Relaxed surfaces of CsBeSi3P5 (C2/c)

Miller indices refer to the conventional cell with roughly a = 10.3 Å, b = 10.3 Å, c = 32.7 Å, beta = 94.5°. A slab's termination, or an adsorbate's site, needn't be the most stable one. Unless it was free, the lattice is the bulk crystal's, which may come from another functional.

A (001) slab (8 Be, 8 Cs, 40 P and 24 Si atoms), relaxed in r2SCAN:
80
Lattice="7.2482 0 0 0.0001 7.2482 0 0 0 46.0086" pbc="T T F"
Cs 0.908 3.624 8.333
Cs 4.531 3.624 8.333
P 0.906 0 8.366
P 4.528 0 8.365
Si 2.717 -0.001 9.686
Si 6.341 -0.001 9.684
P 2.717 1.887 10.943
P 6.341 1.887 10.938
P 2.718 5.36 10.943
P 6.342 5.36 10.938
Si 0.903 1.795 12.307
Si 4.532 1.795 12.307
Si 0.903 5.452 12.307
Si 4.532 5.452 12.307
P 0.903 0 13.684
P 4.532 -0.001 13.684
P 0.903 3.624 13.656
P 4.532 3.624 13.656
Be 2.717 3.624 14.843
Be 2.717 0 14.857
Be 6.342 0 14.871
Be 6.342 3.624 14.857
P 2.718 1.814 16.029
P 2.718 5.433 16.029
P 6.342 1.814 16.059
P 6.342 5.433 16.059
Si 0.922 1.814 17.407
Si 4.513 1.814 17.407
Si 0.922 5.434 17.407
Si 4.513 5.434 17.407
P 0.814 0 18.772
P 4.621 0 18.772
P 0.813 3.624 18.777
P 4.622 3.624 18.777
Si 2.718 0 19.992
Si 2.718 3.624 19.994
P 2.718 1.811 21.309
P 2.718 5.437 21.309
Cs 6.342 1.811 21.526
Cs 6.342 5.436 21.527
Cs 2.719 0.001 24.483
Cs 2.718 3.624 24.482
P 6.343 0.001 24.699
P 6.343 3.624 24.699
Si 6.343 1.813 26.017
Si 6.343 5.437 26.015
P 0.998 1.813 27.236
P 4.439 1.813 27.236
P 0.999 5.437 27.232
P 4.439 5.437 27.232
Si 0.89 3.627 28.602
Si 4.547 3.627 28.602
Si 0.89 7.247 28.602
Si 4.548 7.247 28.602
P 2.719 3.627 29.95
P 2.719 7.246 29.95
P 6.343 3.627 29.98
P 6.343 7.246 29.98
Be 2.719 1.813 31.138
Be 6.343 1.813 31.152
Be 2.719 5.437 31.151
Be 6.343 5.437 31.166
P 0.909 1.813 32.324
P 4.528 1.813 32.324
P 0.91 5.437 32.353
P 4.528 5.437 32.353
Si 0.909 0.017 33.702
Si 4.529 0.017 33.702
Si 0.909 3.609 33.702
Si 4.529 3.609 33.702
P 2.719 3.701 35.07
P 6.343 3.7 35.066
P 2.719 7.173 35.07
P 6.343 7.174 35.066
Si 2.719 1.813 36.325
Si 6.343 1.813 36.323
P 0.906 1.812 37.643
P 4.532 1.813 37.643
Cs 0.905 5.437 37.675
Cs 4.53 5.437 37.675

A (110) slab (16 Be, 16 Cs, 80 P and 48 Si atoms), relaxed in r2SCAN with the first 64 atoms held:
160
Lattice="7.2482 0 0 -1.8122 32.6321 0 0 0 30.5727" pbc="T T F"
P 0 30.893 12.478
Cs 3.624 31.107 12.49
Si 5.436 2.955 12.739
P 0.093 4.172 12.807
P 3.531 4.172 12.807
Be 1.812 8.069 13.024
Be 5.436 8.083 13.025
P 0.002 9.254 13.09
P 3.622 9.254 13.09
Si 1.812 13.212 13.31
Si 5.436 13.21 13.31
P -0.001 14.526 13.383
P 3.625 14.526 13.383
Cs 1.812 17.69 13.559
Cs 5.437 17.691 13.559
P 1.814 23.149 13.863
P 5.433 23.149 13.863
Be 0 24.335 13.929
Be 3.624 24.348 13.929
P 1.906 28.263 14.147
P 5.342 28.263 14.147
Si 0 29.478 14.215
Cs 1.812 1.323 14.464
P 5.436 1.538 14.475
Si -0.016 5.435 14.694
Si 3.64 5.435 14.694
P 1.812 6.782 14.77
P 5.436 6.811 14.771
Si 0.002 10.529 14.96
Si 3.622 10.529 14.96
P 1.812 11.891 15.146
P 5.436 11.887 15.145
P 0 20.342 15.428
P 3.624 20.338 15.427
Si 1.814 21.7 15.613
Si 5.434 21.7 15.613
P 0 25.419 15.801
P 3.624 25.447 15.803
Si 1.796 26.794 15.878
Si 5.452 26.794 15.878
P 0 30.691 16.098
Cs 3.624 30.906 16.109
Si 5.436 2.752 16.358
P 0.094 3.967 16.425
P 3.53 3.967 16.425
Be 1.812 7.881 16.643
Be 5.436 7.895 16.644
P 0.003 9.081 16.71
P 3.622 9.081 16.71
Cs -0.001 14.539 17.013
Cs 3.624 14.54 17.014
P 1.811 17.703 17.189
P 5.437 17.703 17.19
Si 0 19.02 17.263
Si 3.624 19.017 17.263
P 1.815 22.976 17.483
P 5.434 22.976 17.483
Be 0 24.147 17.548
Be 3.624 24.16 17.549
P 1.905 28.058 17.765
P 5.343 28.058 17.765
Si 0 29.274 17.833
Cs 1.812 1.123 18.083
P 5.436 1.337 18.095
Cs 3.624 30.139 7.826
P 0 20.868 7.982
P 3.624 20.854 7.986
P 3.624 26.304 8.222
P 0 29.109 8.36
P 0 25.745 8.469
Si 1.816 22.011 8.566
Si 5.432 22.012 8.566
Si 1.572 27.284 8.856
Si 5.676 27.284 8.856
P -0.012 4.524 9.093
P 3.637 4.524 9.093
P 0.003 9.603 9.418
P 3.621 9.602 9.418
Si 5.436 3.498 9.751
Be 1.812 8.633 9.832
Be 5.436 8.645 9.832
Cs 0 14.891 9.764
Cs 3.624 14.906 9.778
P 1.808 18.114 9.786
P 5.44 18.114 9.786
Si 0 19.425 9.888
Si 3.624 19.413 9.893
Be 3.624 24.805 10.096
P 1.852 23.491 10.2
P 5.396 23.491 10.2
Be 0 24.572 10.265
Cs 1.812 1.62 10.46
P 1.971 28.391 10.75
P 5.277 28.391 10.75
Si 0 29.401 10.762
P 5.436 1.662 10.911
Si -0.023 5.616 11.046
Si 3.647 5.616 11.046
P 1.812 6.95 11.127
P 5.436 6.996 11.159
Si 0.002 10.698 11.31
Si 3.622 10.698 11.31
P 1.812 12.101 11.333
P 5.436 12.097 11.334
P 0 20.613 11.831
P 3.624 20.556 11.865
Si 1.837 21.966 11.911
Si 5.411 21.966 11.911
P 0 25.587 12.186
P 3.624 25.576 12.166
Si 1.822 26.912 12.384
Si 5.426 26.912 12.384
Si 0.01 5.318 18.188
Si 3.614 5.318 18.189
P 5.436 6.642 18.387
P 1.812 6.653 18.407
Si 0.025 10.264 18.661
Si 3.599 10.264 18.661
P 5.436 11.617 18.741
P 1.812 11.674 18.707
P 0 20.133 19.239
P 3.624 20.128 19.239
Si 1.814 21.532 19.262
Si 5.434 21.531 19.262
P 0 25.233 19.414
P 3.624 25.28 19.445
Si 1.789 26.614 19.526
Si 5.459 26.614 19.526
P 0 30.568 19.662
Si 5.436 2.829 19.81
P 0.159 3.838 19.822
P 3.465 3.838 19.822
Cs 3.624 30.61 20.113
Be 5.436 7.658 20.307
P 0.04 8.739 20.373
P 3.585 8.739 20.373
Be 1.812 7.425 20.476
Si 1.812 12.817 20.679
Si 5.436 12.805 20.685
Be 0 23.585 20.741
Be 3.624 23.596 20.74
P -0.004 14.116 20.787
P 3.628 14.116 20.787
Cs 1.812 17.324 20.795
Cs 5.436 17.339 20.809
Si 0 28.731 20.822
P 1.815 22.628 21.155
P 5.433 22.627 21.155
P 1.799 27.705 21.48
P 5.448 27.705 21.48
Si -0.24 4.945 21.717
Si 3.864 4.945 21.717
Si 0.004 10.218 22.007
Si 3.62 10.218 22.006
P 5.436 6.485 22.103
P 5.436 3.121 22.213
P 1.812 5.925 22.351
P 1.812 11.375 22.587
P 5.436 11.361 22.59
Cs 1.812 2.09 22.746

A (100) slab (24 Be, 24 Cs, 120 P and 72 Si atoms), relaxed in r2SCAN with the first 108 atoms held:
240
Lattice="10.2504 0 0 0 32.6824 0 0 0 31.7107" pbc="T T F"
P 1.856 12.371 12.396
P 8.395 28.713 12.396
P 4.484 14.906 12.529
Cs 9.61 15.12 12.546
P 5.766 31.247 12.529
Cs 0.641 31.462 12.546
Si 0.641 3.25 12.898
Si 9.61 19.591 12.898
Si 3.191 5.83 13.091
Si 8.341 5.828 13.11
Si 1.909 22.169 13.11
Si 7.06 22.171 13.091
Be 0.641 8.385 13.302
Be 5.766 8.358 13.299
Be 4.485 24.699 13.299
Be 9.61 24.726 13.302
Si 3.216 10.915 13.491
Si 8.316 10.913 13.511
Si 1.935 27.254 13.511
Si 7.034 27.256 13.491
Si 5.766 13.493 13.704
Si 4.484 29.835 13.704
Cs 4.484 1.623 14.055
P 9.609 1.837 14.072
Cs 5.766 17.964 14.055
P 0.641 18.179 14.072
P 6.981 4.372 14.205
P 3.269 20.713 14.205
P 1.989 4.357 14.337
P 8.262 20.698 14.337
P 4.483 7.073 14.486
P 9.612 7.102 14.484
P 0.639 23.443 14.484
P 5.768 23.414 14.486
P 7.045 9.44 14.668
P 1.924 9.469 14.674
P 3.205 25.782 14.668
P 8.327 25.81 14.674
P 9.676 12.181 14.819
P 0.575 28.522 14.819
P 4.418 12.175 14.952
P 5.832 28.516 14.952
P 7.048 14.705 15.085
Cs 1.922 14.919 15.1
P 3.203 31.046 15.085
Cs 8.329 31.26 15.1
Si 8.329 3.051 15.453
Si 1.922 19.392 15.453
Si 0.631 5.629 15.643
Si 9.62 21.97 15.643
Si 5.776 5.627 15.668
Si 4.475 21.968 15.668
Be 3.203 8.171 15.855
Be 8.328 8.171 15.855
Be 1.922 24.512 15.855
Be 7.047 24.512 15.855
Si 5.776 10.714 16.043
Si 4.475 27.055 16.043
Si 0.631 10.712 16.068
Si 9.62 27.053 16.068
Si 8.329 13.29 16.258
Si 1.922 29.631 16.258
Cs 1.922 1.423 16.611
P 7.048 1.636 16.626
Cs 8.329 17.764 16.611
P 3.203 17.977 16.626
P 4.418 4.167 16.759
P 5.832 20.508 16.759
P 9.676 4.16 16.891
P 0.575 20.502 16.891
P 1.924 6.872 17.037
P 7.045 6.901 17.043
P 3.205 23.242 17.043
P 8.327 23.214 17.037
P 9.612 9.239 17.227
P 4.483 9.268 17.225
P 0.639 25.581 17.227
P 5.768 25.609 17.225
P 1.989 11.984 17.374
P 8.262 28.325 17.374
P 6.981 11.969 17.506
P 3.269 28.311 17.506
P 9.609 14.504 17.638
P 0.641 30.845 17.638
Cs 4.484 14.718 17.656
Cs 5.766 31.06 17.656
Si 5.766 2.848 18.007
Si 4.484 19.189 18.007
Si 3.216 5.426 18.22
Si 8.316 5.428 18.2
Si 1.935 21.769 18.2
Si 7.034 21.768 18.22
Be 0.641 7.956 18.409
Be 5.766 7.983 18.411
Be 4.485 24.324 18.411
Be 9.61 24.298 18.409
Si 3.191 10.511 18.62
Si 8.341 10.513 18.6
Si 1.909 26.854 18.6
Si 7.06 26.853 18.62
Si 0.641 13.091 18.813
Si 9.61 29.433 18.813
Cs 9.61 1.221 19.164
P 4.484 1.435 19.182
Cs 0.641 17.562 19.164
P 5.766 17.777 19.182
P 1.856 3.97 19.315
P 8.395 20.311 19.315
Cs 9.621 4.03 7.834
Cs 0.63 20.372 7.834
Si 3.011 11.425 8.336
Si 7.239 27.766 8.336
Be 0.191 8.973 8.785
Be 10.06 25.314 8.785
P 4.677 2.988 8.929
Si 8.842 10.516 8.906
P 5.573 19.329 8.929
Si 1.409 26.858 8.906
P 6.131 4.455 8.986
P 4.119 20.796 8.986
Si 1.47 12.996 9.059
Si 8.78 29.337 9.059
P 2.393 5.373 9.207
P 7.857 21.715 9.207
P 4.001 6.929 9.303
P 9.525 7.22 9.266
P 6.25 23.27 9.303
P 0.726 23.561 9.266
P 6.9 9.747 9.458
P 3.351 26.088 9.458
P 1.934 9.812 9.591
Cs 6.624 15.463 9.562
P 8.317 26.154 9.591
Cs 3.626 31.804 9.562
P 4.614 12.502 9.652
P 9.606 12.511 9.737
P 5.637 28.843 9.652
P 0.645 28.852 9.737
P 1.989 14.915 9.878
P 8.261 31.256 9.878
Si 3.15 3.649 10.511
Si 7.1 19.991 10.511
Si 0.702 6.174 10.587
Be 8.327 8.441 10.632
Si 9.549 22.516 10.587
Be 1.924 24.783 10.632
Si 5.514 5.89 10.66
Be 3.205 8.488 10.729
Si 4.737 22.231 10.66
Be 7.045 24.829 10.729
Si 5.786 11.064 10.921
Si 4.464 27.405 10.921
Si 0.666 11.033 11.016
Si 9.584 27.374 11.016
Si 3.345 13.613 11.137
Si 6.905 29.955 11.137
Cs 7.414 1.705 11.296
P 1.787 2.092 11.315
Cs 2.837 18.046 11.296
P 8.463 18.433 11.315
P 9.592 4.615 11.62
P 0.659 20.956 11.62
P 6.988 7.21 11.863
P 3.262 23.552 11.863
P 4.552 4.444 12.046
P 1.941 7.354 12.014
P 5.699 20.785 12.046
P 8.31 23.696 12.014
P 4.487 9.619 12.091
P 9.545 9.618 12.131
P 0.705 25.959 12.131
P 5.763 25.96 12.091
P 7.12 12.378 12.235
P 3.131 28.719 12.235
P 7.12 3.963 19.476
P 3.131 20.304 19.476
P 4.487 6.722 19.62
P 9.545 6.724 19.58
P 0.705 23.065 19.58
P 5.763 23.063 19.62
P 1.941 8.987 19.697
P 4.552 11.897 19.665
P 8.31 25.328 19.697
P 5.699 28.238 19.665
P 6.988 9.131 19.848
P 3.262 25.472 19.848
P 9.592 11.727 20.09
P 0.659 28.068 20.09
P 1.787 14.25 20.395
Cs 7.414 14.636 20.415
P 8.463 30.591 20.395
Cs 2.837 30.977 20.415
Si 3.345 2.728 20.574
Si 6.905 19.069 20.574
Si 0.666 5.308 20.694
Si 9.584 21.649 20.694
Si 5.786 5.278 20.789
Si 4.464 21.619 20.789
Be 3.205 7.854 20.981
Be 7.045 24.195 20.981
Be 8.327 7.9 21.078
Si 0.702 10.167 21.123
Si 5.514 10.451 21.051
Be 1.924 24.241 21.078
Si 9.549 26.508 21.123
Si 4.737 26.793 21.051
Si 3.15 12.692 21.2
Si 7.1 29.033 21.2
P 1.989 1.426 21.833
P 8.261 17.767 21.833
P 9.606 3.83 21.974
P 0.645 20.171 21.974
Cs 6.624 0.878 22.148
P 4.614 3.839 22.058
P 1.934 6.529 22.119
Cs 3.626 17.219 22.148
P 5.637 20.18 22.058
P 8.317 22.87 22.119
P 6.9 6.594 22.252
P 3.351 22.935 22.252
P 9.525 9.122 22.445
P 4.001 9.412 22.407
P 0.726 25.463 22.445
P 6.25 25.754 22.407
P 2.393 10.968 22.503
P 7.857 27.309 22.503
Si 1.47 3.345 22.652
P 6.131 11.887 22.725
Si 8.78 19.687 22.652
P 4.119 28.228 22.725
Si 8.842 5.825 22.805
P 4.677 13.354 22.782
Si 1.409 22.166 22.805
P 5.573 29.695 22.782
Be 0.191 7.369 22.926
Be 10.06 23.71 22.926
Si 3.011 4.916 23.374
Si 7.239 21.257 23.374
Cs 9.621 12.311 23.877
Cs 0.63 28.652 23.877

A (021) slab (24 Be, 24 Cs, 120 P and 72 Si atoms), relaxed in r2SCAN with the first 106 atoms held:
240
Lattice="10.2505 0 0 2.5624 32.9824 0 0 0 31.5731" pbc="T T F"
Si 5.766 20.557 12.457
P 12.239 29.715 12.533
P 3.269 5.279 12.58
P 8.263 5.262 12.712
P 6.981 29.691 12.663
Si 9.61 14.414 12.787
Si 8.316 23.115 12.849
Si 3.216 23.112 12.869
P 9.609 32.207 12.992
Cs 4.485 32.42 13.025
P 0.642 7.983 13.075
P 5.764 7.955 13.067
Be 5.766 25.646 13.257
Be 10.891 25.62 13.253
P 3.205 10.329 13.44
P 8.327 10.3 13.439
Cs 9.611 18.847 13.484
P 4.484 19.058 13.519
Si 8.341 28.154 13.642
Si 1.922 3.867 13.722
Si 3.19 28.151 13.661
P 5.7 13.025 13.799
P 1.856 21.575 13.847
P 10.957 13 13.929
P 7.113 21.55 13.977
Si 4.472 6.421 14.134
Si 9.623 6.425 14.115
Si 10.891 30.708 14.054
P 8.329 15.517 14.257
Cs 3.202 15.728 14.292
P 9.608 24.247 14.336
P 4.486 24.275 14.337
Be 7.047 8.929 14.519
Be 1.922 8.956 14.523
P 7.049 26.62 14.709
P 12.171 26.593 14.701
Cs 8.328 2.156 14.751
P 3.204 2.368 14.784
Si 4.497 11.46 14.927
Si 9.597 11.463 14.907
Si 3.203 20.162 14.989
P 5.832 4.885 15.113
P 4.55 29.313 15.064
P 0.574 4.86 15.243
P 9.544 29.297 15.196
Si 7.047 14.018 15.319
Si 5.756 22.717 15.378
Si 10.901 22.713 15.403
P 12.173 31.809 15.524
P 3.201 7.585 15.603
P 8.33 7.556 15.602
Cs 7.046 32.021 15.557
Be 3.203 25.235 15.787
Be 8.328 25.235 15.787
P 5.768 9.903 15.967
P 10.889 9.93 15.975
Cs 7.047 18.448 16.016
P 1.922 18.66 16.049
Si 5.756 27.752 16.195
Si 10.901 27.756 16.17
Si 4.484 3.471 16.254
P 3.137 12.623 16.33
P 9.543 21.173 16.377
P 8.395 12.606 16.461
P 4.55 21.156 16.509
Si 1.932 6.027 16.643
Si 3.203 30.307 16.585
Si 7.037 6.023 16.669
P 5.765 15.118 16.79
Cs 10.891 15.331 16.823
P 7.049 23.849 16.864
P 1.92 23.876 16.872
Be 4.485 8.544 17.052
Be 9.61 8.544 17.052
P 4.486 26.194 17.236
P 9.608 26.223 17.237
Cs 0.641 1.758 17.282
P 5.765 1.97 17.315
Si 7.037 11.066 17.436
Si 1.932 11.062 17.461
Si 10.891 19.761 17.52
P 8.395 4.482 17.643
P 7.114 28.919 17.596
P 12.106 28.894 17.726
P 3.137 4.466 17.775
Si 4.485 13.617 17.85
Si 3.19 22.318 17.912
Si 8.341 22.315 17.932
P 0.639 7.159 18.13
P 5.768 7.186 18.138
P 4.484 31.411 18.055
Cs 9.61 31.623 18.088
Be 5.766 24.823 18.316
Be 10.891 24.85 18.32
P 3.201 9.503 18.502
P 8.33 9.532 18.503
Cs 4.485 18.05 18.547
P 9.609 18.262 18.581
Si 3.216 27.357 18.705
Si 8.316 27.354 18.724
Si 7.047 3.071 18.785
P 10.825 12.229 18.862
P 6.981 20.779 18.91
P 5.832 12.204 18.992
P 1.988 20.754 19.04
Si 5.766 29.912 19.117
Cs 8.162 14.085 7.12
Cs 4.541 21.756 7.471
P 8.513 10.855 8.273
P 2.685 11.648 8.435
P 9.828 20.616 8.481
Si 8.107 29.086 8.561
P 1.035 13.148 8.708
P 4.835 14.197 8.748
P 11.308 22.034 8.694
Be 5.309 26.588 8.802
P 7.531 22.998 8.934
Si 9.443 7.218 8.982
P 3.296 15.546 8.966
Si 3.709 28.12 9.043
P 4.393 24.805 9.149
Cs 2.893 3.242 9.207
P 9.142 24.541 9.168
Si 7.957 5.462 9.27
Si 5.315 8.056 9.338
Si 6.575 30.602 9.404
Be 7.092 9.923 9.507
P 12.017 27.317 9.542
P 8.459 3.401 9.647
P 7.049 27.364 9.673
Be 2.2 10.064 9.761
Si 9.593 11.946 9.797
P 5.822 5.878 9.897
P 9.724 30.039 9.943
P 0.756 5.835 10.029
Si 4.199 12.395 10
P 4.467 30.045 10.034
Si 8.281 21.173 10.091
Cs 11.816 32.851 10.107
P 3.32 8.382 10.421
Si 1.794 14.525 10.378
Si 10.647 23.377 10.428
Si 5.825 23.654 10.382
P 7.111 32.465 10.352
P 8.249 8.401 10.557
Cs 2.37 18.986 10.604
Be 3.197 25.915 10.605
Be 8.332 25.95 10.701
P 6.898 19.578 10.765
P 5.703 10.871 10.859
P 10.877 10.584 11.022
Si 10.905 28.513 11.106
Si 9.78 4.348 11.217
P 8.336 13.353 11.186
Si 5.786 28.469 11.187
P 4.458 22.015 11.293
P 10.755 15.897 11.542
Cs 6.227 16.276 11.507
Si 8.46 31.042 11.507
Si 7.069 6.837 11.615
Si 1.976 6.88 11.581
P 3.199 13.409 11.693
P 9.679 21.825 11.693
P 12.114 24.593 11.738
P 7.064 24.721 11.895
Cs 5.689 2.573 12.018
Be 9.566 9.287 12.033
Be 4.512 9.415 11.977
P 9.61 26.973 12.149
P 0.719 2.748 12.207
P 4.418 26.969 12.186
Si 7.076 11.896 12.371
Si 1.855 11.805 12.454
Si 9.577 5.658 19.105
Si 4.491 5.606 19.22
P 3.275 14.753 19.355
P 4.418 23.5 19.387
P 9.61 23.496 19.424
Be 7.015 8.186 19.525
Cs 8.239 14.909 19.523
Be 1.942 8.096 19.603
P 7.064 25.748 19.679
P 12.114 25.877 19.835
P 0.687 4.094 19.896
P 9.679 28.645 19.878
P 8.214 1.601 20.034
Si 4.519 10.64 19.971
Si 9.665 10.602 19.969
Cs 3.622 1.218 20.057
Si 8.46 19.427 20.066
P 4.457 28.455 20.281
P 5.748 4.112 20.379
Si 2.078 13.167 20.356
Si 5.786 22 20.386
P 8.305 6.842 20.494
Si 10.905 21.957 20.467
P 3.137 6.673 20.754
P 6.899 30.897 20.805
Be 8.332 24.52 20.873
P 10.91 9.057 21.032
Be 3.197 24.555 20.968
Cs 12.634 31.498 20.983
P 5.75 9.102 21.124
Si 10.647 27.094 21.145
Si 9.524 2.967 21.191
P 7.113 18.002 21.222
Si 5.825 26.816 21.191
P 3.338 11.718 21.535
Cs 1.557 17.607 21.469
P 4.467 20.423 21.538
Si 8.281 29.299 21.481
Si 1.596 5.173 21.612
P 9.725 20.429 21.629
Si 7.055 5.477 21.743
P 8.364 11.531 21.651
Be 4.792 7.374 21.922
P 10.951 14.08 21.904
P 7.05 23.105 21.901
Be 9.537 7.686 21.975
P 12.018 23.152 22.031
Si 7.785 9.286 22.141
Si 6.575 19.866 22.168
Si 10.484 12.014 22.301
Cs 5.544 14.249 22.344
P 4.394 25.664 22.424
P 9.142 25.931 22.405
Si 3.709 22.348 22.53
P 0.786 1.973 22.614
Si 1.799 10.33 22.582
P 7.531 27.474 22.638
Be 5.309 23.88 22.772
P 2.26 3.386 22.88
P 8.745 4.334 22.852
P 11.309 28.441 22.875
Si 8.107 21.381 23.01
P 10.287 5.936 23.11
P 9.829 29.859 23.088
P 6.024 6.526 23.324
Cs 4.541 28.706 24.108
Cs 5.648 3.225 24.338
